Relaxed structures from a DFT study of these cases:
- the reaction Ni(Me2amd)* + H(Me2amd)(g) → Ni(Me2amd)2* + H* (on O) (Me2amd = N,N'-dimethylacetamidinate) at a top Ni atom (originally bonded to 5 O) on bare NiO(100)
- the reaction Ni(Me2amd)2* + 2 H* (on O) → Ni vacancy holding 2 H + Ni(Me2amd)2(g) (Me2amd = N,N'-dimethylacetamidinate) at a top Ni atom (originally bonded to 5 O) on bare NiO(100)
- the reaction Ni* + 2 H(Me2amd)(g) → Ni vacancy holding 2 H + Ni(Me2amd)2(g) (Me2amd = N,N'-dimethylacetamidinate) at a top Ni atom (originally bonded to 5 O) on bare NiO(100)
- the etch reaction NiO(s) + 2 H(Me2amd)(g) → Ni(Me2amd)2(g) + H2O(g) (Me2amd = N,N'-dimethylacetamidinate) of bulk NiO (Fm-3m)
- a top Ni atom (originally bonded to 5 O) carrying 1 Me2amd (the surface has 1 H on its O atoms; Me2amd = N,N'-dimethylacetamidinate) on bare NiO(100)
- a top Ni atom (originally bonded to 5 O) carrying 2 Me2amd (the surface has 2 H on its O atoms; Me2amd = N,N'-dimethylacetamidinate) on bare NiO(100)

They can include metastable forms and reference structures, such as a clean host or a free molecule. Learned potentials proposed many of the starting structures, and made any amorphous part.

A slab (C8H20N4Ni80O80, net moment 2 μB), relaxed in r2SCAN+rVV10 with the first 64 atoms held:
192
Lattice="11.7531 0 0 2.9383 11.7208 0 0 0 27.5" pbc="T T F"
O 0 0.001 6
O 2.938 0.001 6
O 5.876 0.001 6
O 8.815 0.001 6
Ni 1.469 1.471 6.013
Ni 4.407 1.471 6.012
Ni 7.346 1.471 6.012
Ni 10.284 1.471 6.012
O 2.938 2.932 6
O 5.876 2.932 6
O 8.815 2.932 6
O 11.753 2.932 6
Ni 1.469 4.401 6.013
Ni 4.407 4.401 6.013
Ni 7.346 4.401 6.013
Ni 10.284 4.401 6.013
O 2.938 5.862 6
O 5.876 5.862 6
O 8.815 5.862 6
O 11.753 5.862 6
Ni 4.407 7.331 6.013
Ni 7.346 7.331 6.013
Ni 10.284 7.331 6.013
Ni 13.222 7.331 6.013
O 2.938 8.792 6
O 5.877 8.792 6
O 8.815 8.792 6
O 11.753 8.792 6
Ni 4.407 10.261 6.013
Ni 7.346 10.261 6.013
Ni 10.284 10.261 6.013
Ni 13.222 10.261 6.013
Ni 2.938 2.915 8.049
Ni 5.877 2.915 8.049
Ni 8.815 2.915 8.049
Ni 11.753 2.915 8.049
Ni 2.938 5.845 8.049
Ni 5.877 5.845 8.049
Ni 8.815 5.845 8.049
Ni 11.753 5.845 8.049
Ni 2.938 8.775 8.049
Ni 5.877 8.775 8.049
Ni 8.815 8.775 8.049
Ni 11.753 8.775 8.049
Ni 2.938 11.705 8.049
Ni 5.876 11.705 8.049
Ni 8.815 11.705 8.049
Ni 11.753 11.705 8.049
O 1.469 1.448 8.062
O 4.407 1.448 8.061
O 7.346 1.448 8.061
O 10.284 1.448 8.062
O 1.469 4.378 8.062
O 4.407 4.378 8.062
O 7.346 4.378 8.062
O 10.284 4.378 8.062
O 4.407 7.308 8.062
O 7.346 7.308 8.062
O 10.284 7.308 8.062
O 13.222 7.308 8.062
O 4.407 10.238 8.062
O 7.346 10.238 8.062
O 10.284 10.238 8.062
O 13.222 10.238 8.062
Ni 1.469 1.438 10.124
Ni 4.408 1.439 10.128
Ni 7.346 1.441 10.126
Ni 10.284 1.439 10.123
O 2.944 2.905 10.127
O 5.878 2.907 10.132
O 8.811 2.91 10.132
O 11.748 2.902 10.125
Ni 1.47 4.373 10.128
Ni 4.403 4.377 10.128
Ni 7.343 4.376 10.133
Ni 10.282 4.374 10.127
O 2.929 5.829 10.129
O 5.889 5.825 10.127
O 8.811 5.841 10.135
O 11.747 5.836 10.131
Ni 4.407 7.303 10.118
Ni 7.342 7.31 10.133
Ni 10.286 7.303 10.133
Ni 13.223 7.295 10.143
O 2.925 8.78 10.123
O 5.887 8.774 10.137
O 8.82 8.769 10.132
O 11.756 8.765 10.142
Ni 4.414 10.226 10.143
Ni 7.343 10.229 10.135
Ni 10.289 10.228 10.129
Ni 13.221 10.229 10.141
O 2.937 11.691 10.131
O 5.877 11.699 10.134
O 8.819 11.699 10.129
O 11.753 11.696 10.133
O 4.411 7.29 12.106
O 1.472 1.434 12.183
O 4.415 1.439 12.2
O 7.348 1.444 12.198
O 10.274 1.442 12.185
Ni 2.935 2.893 12.196
Ni 5.876 2.905 12.209
Ni 8.808 2.903 12.202
Ni 11.746 2.892 12.196
O 1.455 4.342 12.179
O 4.416 4.361 12.193
O 7.325 4.386 12.228
O 10.268 4.364 12.197
Ni 8.806 5.834 12.216
Ni 11.756 5.824 12.211
Ni 2.954 5.852 12.249
Ni 5.839 5.869 12.197
O 7.347 7.299 12.209
O 10.281 7.295 12.203
O 13.214 7.276 12.235
Ni 2.956 8.722 12.173
Ni 8.823 8.766 12.204
Ni 11.777 8.75 12.238
O 4.42 10.22 12.239
O 7.362 10.236 12.199
O 10.294 10.23 12.198
Ni 2.946 11.673 12.202
Ni 5.879 11.68 12.218
Ni 8.823 11.691 12.205
Ni 11.761 11.685 12.207
Ni 5.852 8.742 12.273
O 13.232 10.214 12.251
O 0.003 0.001 14.21
Ni 1.47 1.411 14.219
Ni 4.415 1.408 14.238
Ni 7.34 1.417 14.239
Ni 10.286 1.425 14.218
Ni 1.437 4.301 14.219
Ni 4.338 4.293 14.212
Ni 10.275 4.345 14.239
Ni 10.299 7.275 14.237
Ni 7.394 7.354 14.238
O 3.019 8.629 14.189
Ni 7.379 10.234 14.245
Ni 10.303 10.209 14.231
O 2.938 2.831 14.264
O 5.883 2.905 14.282
O 8.813 2.882 14.275
O 11.729 2.873 14.268
Ni 7.39 4.298 14.263
O 2.861 5.646 14.26
O 5.883 5.815 14.276
O 8.785 5.815 14.283
O 11.701 5.788 14.264
H 3.748 7.99 14.271
O 6.005 8.828 14.318
O 8.872 8.752 14.271
O 11.77 8.759 14.285
Ni 13.217 10.284 14.341
O 5.885 11.708 14.277
O 8.839 11.689 14.274
O 11.743 11.709 14.258
Ni 13.223 7.191 14.373
Ni 4.437 10.229 14.357
H 5.24 6.434 14.653
N 13.527 10.347 16.404
N 13.356 7.261 16.519
N 4.024 10.231 16.46
Ni 2.798 8.754 16.642
H 5.782 7.246 16.742
H 11.357 7.784 16.67
H 11.507 9.99 16.672
H 1.592 4.584 16.797
H 5.971 9.642 16.792
H 11.66 6.069 16.92
C 2.631 6.438 16.924
H 11.973 11.664 16.937
H 3.341 4.424 17.009
N 3.723 7.143 16.95
C 2.915 10.819 16.965
H 5.711 11.37 16.982
H 5.17 5.619 17.07
C 12.047 7.072 17.126
C 12.277 10.627 17.105
C 5.279 10.386 17.187
C 2.466 5.008 17.297
C 5.037 6.679 17.304
H 10.984 0.88 17.839
C 11.74 0.122 18.052
H 0.962 0.6 18.119
H 12.063 7.241 18.21
H 12.345 10.429 18.18
H 5.164 10.246 18.267
H 2.323 4.907 18.378
H 5.231 6.828 18.373
H 14.441 11.403 19.023

A slab (C8H20N4Ni80O80, net moment 2 μB), relaxed in r2SCAN+rVV10 with the first 64 atoms held:
192
Lattice="11.7531 0 0 2.9383 11.7208 0 0 0 27.5" pbc="T T F"
O 0 0.001 6
O 2.938 0.001 6
O 5.876 0.001 6
O 8.815 0.001 6
Ni 1.469 1.471 6.013
Ni 4.407 1.471 6.012
Ni 7.346 1.471 6.012
Ni 10.284 1.471 6.012
O 2.938 2.932 6
O 5.876 2.932 6
O 8.815 2.932 6
O 11.753 2.932 6
Ni 1.469 4.401 6.013
Ni 4.407 4.401 6.013
Ni 7.346 4.401 6.013
Ni 10.284 4.401 6.013
O 2.938 5.862 6
O 5.876 5.862 6
O 8.815 5.862 6
O 11.753 5.862 6
Ni 4.407 7.331 6.013
Ni 7.346 7.331 6.013
Ni 10.284 7.331 6.013
Ni 13.222 7.331 6.013
O 2.938 8.792 6
O 5.877 8.792 6
O 8.815 8.792 6
O 11.753 8.792 6
Ni 4.407 10.261 6.013
Ni 7.346 10.261 6.013
Ni 10.284 10.261 6.013
Ni 13.222 10.261 6.013
Ni 2.938 2.915 8.049
Ni 5.877 2.915 8.049
Ni 8.815 2.915 8.049
Ni 11.753 2.915 8.049
Ni 2.938 5.845 8.049
Ni 5.877 5.845 8.049
Ni 8.815 5.845 8.049
Ni 11.753 5.845 8.049
Ni 2.938 8.775 8.049
Ni 5.877 8.775 8.049
Ni 8.815 8.775 8.049
Ni 11.753 8.775 8.049
Ni 2.938 11.705 8.049
Ni 5.876 11.705 8.049
Ni 8.815 11.705 8.049
Ni 11.753 11.705 8.049
O 1.469 1.448 8.062
O 4.407 1.448 8.061
O 7.346 1.448 8.061
O 10.284 1.448 8.062
O 1.469 4.378 8.062
O 4.407 4.378 8.062
O 7.346 4.378 8.062
O 10.284 4.378 8.062
O 4.407 7.308 8.062
O 7.346 7.308 8.062
O 10.284 7.308 8.062
O 13.222 7.308 8.062
O 4.407 10.238 8.062
O 7.346 10.238 8.062
O 10.284 10.238 8.062
O 13.222 10.238 8.062
Ni 1.473 1.438 10.134
Ni 4.407 1.442 10.135
Ni 7.339 1.445 10.133
Ni 10.285 1.44 10.131
O 2.944 2.911 10.138
O 5.873 2.913 10.143
O 8.814 2.906 10.135
O 11.756 2.903 10.132
Ni 1.471 4.369 10.136
Ni 7.338 4.376 10.141
Ni 10.285 4.365 10.123
O 2.922 5.819 10.141
O 5.883 5.824 10.136
O 8.82 5.828 10.121
O 11.753 5.835 10.128
Ni 4.406 7.293 10.106
Ni 7.346 7.298 10.113
Ni 10.285 7.302 10.123
Ni 13.224 7.297 10.13
O 2.925 8.777 10.124
O 5.883 8.78 10.115
O 8.822 8.766 10.119
O 11.759 8.771 10.13
Ni 4.408 10.232 10.136
Ni 7.345 10.234 10.141
Ni 10.283 10.238 10.123
Ni 13.224 10.235 10.135
O 2.935 11.695 10.138
O 5.872 11.699 10.136
O 8.815 11.7 10.133
O 11.755 11.702 10.133
Ni 4.411 4.378 10.155
O 4.383 7.286 12.08
O 7.379 7.287 12.144
O 1.463 1.429 12.198
O 4.411 1.442 12.202
O 7.341 1.443 12.201
O 10.282 1.43 12.205
Ni 2.948 2.908 12.218
Ni 5.87 2.917 12.232
Ni 8.803 2.899 12.213
Ni 11.754 2.885 12.203
O 10.286 4.35 12.193
O 1.475 4.38 12.218
O 7.334 4.385 12.224
Ni 8.825 5.815 12.186
Ni 11.749 5.817 12.2
Ni 2.976 5.851 12.234
O 10.295 7.295 12.184
O 13.223 7.284 12.209
Ni 2.966 8.722 12.19
Ni 5.851 8.711 12.174
Ni 8.819 8.782 12.188
Ni 11.752 8.768 12.197
O 4.396 10.218 12.227
O 7.342 10.214 12.22
O 10.294 10.238 12.19
O 13.231 10.214 12.229
Ni 2.943 11.674 12.228
Ni 5.885 11.669 12.225
Ni 8.797 11.683 12.222
Ni 11.748 11.697 12.204
O 4.414 4.39 12.282
Ni 5.843 5.891 12.264
Ni 7.495 7.283 14.146
O 5.924 8.706 14.126
Ni 1.47 1.391 14.239
Ni 4.4 1.413 14.242
Ni 7.328 1.429 14.249
Ni 10.273 1.413 14.249
O 2.931 2.863 14.231
Ni 1.389 4.269 14.248
Ni 10.265 4.325 14.237
O 8.849 5.793 14.249
Ni 10.278 7.278 14.23
Ni 13.064 7.288 14.23
O 2.868 8.741 14.246
O 8.88 8.741 14.23
Ni 10.26 10.229 14.232
O 11.731 2.85 14.267
O 5.896 2.895 14.286
O 8.803 2.883 14.271
Ni 7.359 4.366 14.271
O 11.687 5.799 14.262
O 5.958 5.913 14.313
O 11.74 8.786 14.266
Ni 4.469 10.184 14.304
Ni 13.16 10.281 14.268
O 2.927 11.65 14.298
O 5.858 11.69 14.257
O 8.819 11.699 14.261
O 11.734 11.696 14.27
Ni 4.461 4.362 14.399
O 2.665 5.819 14.39
Ni 7.331 10.165 14.427
H 3.501 8.101 14.623
H 3.153 5.782 15.256
Ni 5.523 7.462 15.46
N 4.082 4.738 16.41
N 7.04 10.118 16.438
H 2.24 3.755 16.469
N 4.969 9.034 16.457
H 8.989 10.762 16.717
H 3.237 7.921 16.789
H 3.568 2.716 16.929
H 4.869 0.306 16.997
C 3.194 3.748 17.006
N 5.668 6.336 16.957
C 5.863 9.921 16.985
C 8 10.953 17.138
C 5.067 5.192 17.204
C 3.763 8.761 17.241
H 3.07 9.61 17.251
H 7.152 7.719 17.434
H 7.651 6.052 17.683
C 6.805 6.743 17.775
H 2.976 3.964 18.057
C 5.443 10.691 18.213
H 8.042 10.747 18.212
H 4.387 10.951 18.16
H 5.225 3.339 18.292
H 3.987 8.477 18.276
H 6.015 11.608 18.319
C 5.493 4.386 18.41
H 6.569 4.45 18.562
H 6.544 6.827 18.836
H 5.582 10.094 19.12
H 5.014 4.756 19.322

A slab (C8H20N4Ni80O80), relaxed in r2SCAN+rVV10 with the first 64 atoms held:
192
Lattice="11.7531 0 0 2.9383 11.7208 0 0 0 27.5" pbc="T T F"
O 0 0.001 6
O 2.938 0.001 6
O 5.876 0.001 6
O 8.815 0.001 6
Ni 1.469 1.471 6.013
Ni 4.407 1.471 6.012
Ni 7.346 1.471 6.012
Ni 10.284 1.471 6.012
O 2.938 2.932 6
O 5.876 2.932 6
O 8.815 2.932 6
O 11.753 2.932 6
Ni 1.469 4.401 6.013
Ni 4.407 4.401 6.013
Ni 7.346 4.401 6.013
Ni 10.284 4.401 6.013
O 2.938 5.862 6
O 5.876 5.862 6
O 8.815 5.862 6
O 11.753 5.862 6
Ni 4.407 7.331 6.013
Ni 7.346 7.331 6.013
Ni 10.284 7.331 6.013
Ni 13.222 7.331 6.013
O 2.938 8.792 6
O 5.877 8.792 6
O 8.815 8.792 6
O 11.753 8.792 6
Ni 4.407 10.261 6.013
Ni 7.346 10.261 6.013
Ni 10.284 10.261 6.013
Ni 13.222 10.261 6.013
Ni 2.938 2.915 8.049
Ni 5.877 2.915 8.049
Ni 8.815 2.915 8.049
Ni 11.753 2.915 8.049
Ni 2.938 5.845 8.049
Ni 5.877 5.845 8.049
Ni 8.815 5.845 8.049
Ni 11.753 5.845 8.049
Ni 2.938 8.775 8.049
Ni 5.877 8.775 8.049
Ni 8.815 8.775 8.049
Ni 11.753 8.775 8.049
Ni 2.938 11.705 8.049
Ni 5.876 11.705 8.049
Ni 8.815 11.705 8.049
Ni 11.753 11.705 8.049
O 1.469 1.448 8.062
O 4.407 1.448 8.061
O 7.346 1.448 8.061
O 10.284 1.448 8.062
O 1.469 4.378 8.062
O 4.407 4.378 8.062
O 7.346 4.378 8.062
O 10.284 4.378 8.062
O 4.407 7.308 8.062
O 7.346 7.308 8.062
O 10.284 7.308 8.062
O 13.222 7.308 8.062
O 4.407 10.238 8.062
O 7.346 10.238 8.062
O 10.284 10.238 8.062
O 13.222 10.238 8.062
Ni 1.469 1.44 10.124
Ni 4.409 1.439 10.126
Ni 7.348 1.437 10.129
Ni 10.282 1.439 10.125
O 2.942 2.911 10.132
O 5.876 2.909 10.135
O 8.811 2.912 10.132
O 11.753 2.912 10.131
Ni 1.471 4.374 10.135
Ni 4.409 4.375 10.13
Ni 7.344 4.374 10.137
Ni 10.282 4.374 10.128
O 2.93 5.824 10.134
O 5.89 5.823 10.134
O 8.811 5.838 10.135
O 11.752 5.833 10.132
Ni 4.409 7.305 10.114
Ni 7.339 7.306 10.135
Ni 10.284 7.301 10.131
Ni 13.225 7.304 10.129
O 2.932 8.774 10.127
O 5.886 8.773 10.137
O 8.813 8.764 10.134
O 11.75 8.761 10.132
Ni 4.409 10.229 10.14
Ni 7.34 10.227 10.135
Ni 10.286 10.23 10.128
Ni 13.225 10.229 10.144
O 2.941 11.701 10.124
O 5.878 11.7 10.128
O 8.816 11.695 10.131
O 11.751 11.697 10.132
O 4.413 7.271 12.097
O 4.415 1.439 12.191
O 7.349 1.435 12.197
O 10.274 1.449 12.184
O 1.47 1.451 12.183
Ni 2.938 2.894 12.202
Ni 5.885 2.891 12.206
Ni 8.812 2.896 12.205
Ni 11.75 2.898 12.2
O 1.493 4.38 12.22
O 4.411 4.383 12.218
O 7.323 4.381 12.229
O 10.279 4.367 12.201
Ni 8.807 5.828 12.215
Ni 11.756 5.825 12.21
Ni 2.974 5.868 12.217
Ni 5.842 5.865 12.217
O 7.331 7.284 12.215
O 10.28 7.292 12.196
O 13.226 7.271 12.195
Ni 2.979 8.735 12.219
Ni 8.812 8.76 12.205
Ni 11.766 8.769 12.213
O 4.416 10.24 12.219
O 7.343 10.218 12.204
O 10.283 10.223 12.196
O 13.221 10.218 12.218
Ni 5.876 11.685 12.205
Ni 8.817 11.68 12.204
Ni 11.768 11.672 12.222
Ni 14.68 11.68 12.197
Ni 5.827 8.735 12.261
O 11.75 0.043 14.2
Ni 1.466 1.413 14.223
Ni 4.416 1.377 14.236
Ni 7.355 1.379 14.241
Ni 10.277 1.402 14.232
Ni 4.411 4.206 14.225
Ni 10.282 4.349 14.242
Ni 7.385 7.315 14.233
Ni 10.283 7.275 14.241
Ni 13.172 7.321 14.211
O 2.88 8.71 14.191
Ni 7.348 10.22 14.243
Ni 10.298 10.203 14.237
O 5.893 11.706 14.248
O 2.938 2.84 14.264
O 5.89 2.834 14.269
O 8.833 2.871 14.269
O 11.726 2.886 14.26
Ni 1.401 4.269 14.261
Ni 7.414 4.264 14.272
O 8.814 5.82 14.276
O 11.751 5.817 14.27
O 8.826 8.748 14.264
O 11.719 8.727 14.26
O 5.945 8.77 14.297
Ni 4.369 10.324 14.318
O 8.825 11.657 14.262
O 11.74 11.684 14.268
O 2.878 5.622 14.37
O 5.953 5.646 14.374
Ni 13.282 10.214 14.424
H 3.078 6.06 15.242
H 5.66 6.076 15.221
Ni 4.331 8.11 15.395
N 4.173 9.971 16.35
N 13.594 10.178 16.411
H 6.24 9.871 16.472
H 11.55 9.906 16.565
N 5.41 6.95 16.737
H 12.899 7.233 16.726
H 7.443 7.379 16.668
N 3.196 6.896 16.767
C 3.001 10.219 17.015
C 5.409 10.224 17.085
C 12.365 10.299 17.177
C 6.722 6.895 17.339
H 5.571 11.292 17.274
C 4.315 6.649 17.432
C 1.898 6.808 17.399
H 12.122 11.343 17.411
H 7.079 5.869 17.501
H 1.593 5.774 17.609
H 5.464 9.687 18.039
H 12.375 9.726 18.11
H 6.78 7.43 18.296
H 13.593 7.378 18.335
C 3.093 10.535 18.49
H 3.84 11.31 18.665
C 4.362 6.144 18.842
H 13.902 10.878 18.897
H 5.186 5.442 18.971
H 3.431 5.658 19.126
H 3.416 9.654 19.054
H 4.536 6.974 19.533

A slab (C8H20N4Ni80O80), relaxed in r2SCAN+rVV10 with the first 64 atoms held:
192
Lattice="11.7531 0 0 2.9383 11.7208 0 0 0 27.5" pbc="T T F"
O 0 0.001 6
O 2.938 0.001 6
O 5.876 0.001 6
O 8.815 0.001 6
Ni 1.469 1.471 6.013
Ni 4.407 1.471 6.012
Ni 7.346 1.471 6.012
Ni 10.284 1.471 6.012
O 2.938 2.932 6
O 5.876 2.932 6
O 8.815 2.932 6
O 11.753 2.932 6
Ni 1.469 4.401 6.013
Ni 4.407 4.401 6.013
Ni 7.346 4.401 6.013
Ni 10.284 4.401 6.013
O 2.938 5.862 6
O 5.876 5.862 6
O 8.815 5.862 6
O 11.753 5.862 6
Ni 4.407 7.331 6.013
Ni 7.346 7.331 6.013
Ni 10.284 7.331 6.013
Ni 13.222 7.331 6.013
O 2.938 8.792 6
O 5.877 8.792 6
O 8.815 8.792 6
O 11.753 8.792 6
Ni 4.407 10.261 6.013
Ni 7.346 10.261 6.013
Ni 10.284 10.261 6.013
Ni 13.222 10.261 6.013
Ni 2.938 2.915 8.049
Ni 5.877 2.915 8.049
Ni 8.815 2.915 8.049
Ni 11.753 2.915 8.049
Ni 2.938 5.845 8.049
Ni 5.877 5.845 8.049
Ni 8.815 5.845 8.049
Ni 11.753 5.845 8.049
Ni 2.938 8.775 8.049
Ni 5.877 8.775 8.049
Ni 8.815 8.775 8.049
Ni 11.753 8.775 8.049
Ni 2.938 11.705 8.049
Ni 5.876 11.705 8.049
Ni 8.815 11.705 8.049
Ni 11.753 11.705 8.049
O 1.469 1.448 8.062
O 4.407 1.448 8.061
O 7.346 1.448 8.061
O 10.284 1.448 8.062
O 1.469 4.378 8.062
O 4.407 4.378 8.062
O 7.346 4.378 8.062
O 10.284 4.378 8.062
O 4.407 7.308 8.062
O 7.346 7.308 8.062
O 10.284 7.308 8.062
O 13.222 7.308 8.062
O 4.407 10.238 8.062
O 7.346 10.238 8.062
O 10.284 10.238 8.062
O 13.222 10.238 8.062
Ni 1.473 1.436 10.131
Ni 4.404 1.437 10.13
Ni 7.341 1.441 10.126
Ni 10.286 1.441 10.125
O 2.939 2.91 10.135
O 5.872 2.908 10.134
O 8.813 2.908 10.128
O 11.758 2.908 10.131
Ni 1.473 4.37 10.135
Ni 4.41 4.378 10.133
Ni 7.34 4.378 10.134
Ni 10.283 4.369 10.123
O 2.925 5.826 10.132
O 5.884 5.827 10.14
O 8.817 5.834 10.126
O 11.757 5.831 10.129
Ni 4.413 7.302 10.119
Ni 7.341 7.303 10.14
Ni 10.284 7.3 10.12
Ni 13.225 7.303 10.126
O 2.93 8.777 10.142
O 5.883 8.773 10.138
O 8.817 8.765 10.122
O 11.757 8.767 10.125
Ni 7.34 10.231 10.146
Ni 10.282 10.236 10.119
Ni 13.228 10.231 10.135
O 2.94 11.696 10.135
O 5.871 11.697 10.14
O 8.814 11.7 10.131
O 11.757 11.698 10.127
Ni 4.411 10.228 10.151
O 4.391 7.284 12.108
O 1.468 1.442 12.2
O 4.406 1.445 12.196
O 7.343 1.441 12.192
O 10.278 1.442 12.189
Ni 2.936 2.895 12.211
Ni 5.876 2.901 12.202
Ni 8.806 2.901 12.201
Ni 11.753 2.89 12.201
O 1.487 4.383 12.234
O 4.396 4.381 12.213
O 7.33 4.372 12.207
O 10.29 4.353 12.189
Ni 8.812 5.824 12.197
Ni 11.752 5.812 12.196
Ni 2.973 5.865 12.206
O 7.36 7.28 12.222
O 10.303 7.283 12.174
O 13.23 7.291 12.199
Ni 2.979 8.728 12.228
Ni 5.847 8.722 12.242
Ni 8.814 8.774 12.18
Ni 11.748 8.769 12.191
O 7.346 10.225 12.224
O 10.298 10.242 12.176
O 13.228 10.209 12.22
Ni 2.94 11.676 12.216
Ni 5.882 11.662 12.233
Ni 8.8 11.68 12.217
Ni 11.752 11.696 12.195
Ni 5.851 5.877 12.262
O 4.391 10.218 12.254
Ni 1.46 1.398 14.235
Ni 4.413 1.395 14.235
Ni 7.335 1.419 14.238
Ni 10.266 1.424 14.233
Ni 4.437 4.268 14.225
Ni 7.364 4.34 14.247
Ni 10.262 4.329 14.235
O 8.852 5.788 14.241
Ni 10.277 7.273 14.215
Ni 13.049 7.271 14.2
O 5.885 8.814 14.215
O 8.919 8.753 14.175
Ni 10.268 10.229 14.221
O 14.648 11.711 14.243
O 2.951 0.007 14.257
O 2.937 2.881 14.277
O 5.878 2.87 14.263
O 8.806 2.885 14.263
O 11.729 2.866 14.268
Ni 1.395 4.255 14.273
O 2.805 5.735 14.342
O 5.869 5.722 14.331
O 11.722 5.786 14.27
Ni 7.508 7.35 14.294
O 2.691 8.751 14.319
O 11.705 8.762 14.255
Ni 13.146 10.285 14.263
O 8.836 11.698 14.262
O 11.732 11.7 14.262
Ni 7.367 10.163 14.423
Ni 4.449 10.267 14.397
H 3.258 6.212 15.051
H 3.173 8.453 15.122
Ni 5.362 7.329 15.361
N 7.178 7.497 16.334
H 1.912 0.513 16.396
H 7.067 5.426 16.446
N 7.44 9.824 16.41
N 4.237 10.256 16.413
H 4.362 0.161 16.572
N 4.041 7.969 16.666
H 0.255 0.298 16.98
C 7.464 8.664 17.007
C 4.201 11.587 16.994
H 3.961 5.916 17.058
C 7.428 6.253 17.06
H 8.497 6.079 17.235
C 3.934 9.228 17.164
C 7.626 11.039 17.184
H 8.679 11.212 17.438
C 3.679 6.858 17.542
H 2.601 6.797 17.743
H 6.904 6.198 18.021
H 4.585 11.62 18.018
H 7.037 11.057 18.106
H 4.202 6.878 18.506
C 7.808 8.549 18.473
H 8.584 7.799 18.623
C 3.433 9.411 18.577
H 2.978 10.387 18.714
H 2.696 8.653 18.836
H 8.16 9.487 18.888
H 6.938 8.22 19.05
H 4.255 9.32 19.294
